Relaxed crystal structures

Sc2Mo (Cmme), relaxed in r2SCAN:
{"group": "Cmme", "cell": {"a": 4.741, "b": 11.211, "c": 4.796}, "sites": [["Sc", "8m", 0, 0.109, 0.2424], ["Mo", "4g", 0, 0.25, 0.7218]]}

Mo6RuGa (Pm-3), relaxed in r2SCAN:
{"group": "Pm-3", "cell": {"a": 4.954}, "sites": [["Mo", "6f", 0.2515, 0, 0.5], ["Ru", "1a", 0, 0, 0], ["Ga", "1b", 0.5, 0.5, 0.5]]}
